Relaxed crystal structures

Mg2CrN3 (Cmc21), relaxed in r2SCAN:
{"group": "Cmc2_1", "cell": {"a": 9.975, "b": 5.818, "c": 4.837}, "sites": [["Mg", "8b", 0.1626, 0.1701, 0], ["Cr", "4a", 0, 0.3279, 0.4847], ["N", "4a", 0, 0.3717, 0.1091], ["N", "8b", 0.1492, 0.1843, 0.5559]]}

Mg2MnN3 (Cmc21), relaxed in r2SCAN:
{"group": "Cmc2_1", "cell": {"a": 9.893, "b": 5.769, "c": 4.915}, "sites": [["Mg", "8b", 0.1636, 0.1692, 0], ["Mn", "4a", 0, 0.3343, 0.4912], ["N", "4a", 0, 0.3721, 0.1224], ["N", "8b", 0.1478, 0.1852, 0.5687]]}

Mg2SiN3 (Cmc21), relaxed in r2SCAN:
{"group": "Cmc2_1", "cell": {"a": 9.898, "b": 5.734, "c": 4.826}, "sites": [["Mg", "8b", 0.1631, 0.1693, 0], ["Si", "4a", 0, 0.3412, 0.4751], ["N", "4a", 0, 0.3795, 0.1175], ["N", "8b", 0.1455, 0.1886, 0.5531]]}

Mg2MoN3 (Cmcm), relaxed in r2SCAN:
{"group": "Cmcm", "cell": {"a": 10.775, "b": 6.081, "c": 4.29}, "sites": [["Mg", "8g", 0.1689, 0.1606, 0.25], ["Mo", "4c", 0, 0.6601, 0.25], ["N", "4c", 0, 0.3327, 0.25], ["N", "8g", 0.1543, 0.8123, 0.25]]}

Mg2VN3 (Cmcm), relaxed in r2SCAN:
{"group": "Cmcm", "cell": {"a": 10.272, "b": 6.103, "c": 4.276}, "sites": [["Mg", "8g", 0.1656, 0.1641, 0.25], ["V", "4c", 0, 0.6655, 0.25], ["N", "4c", 0, 0.3628, 0.25], ["N", "8g", 0.1489, 0.8171, 0.25]]}
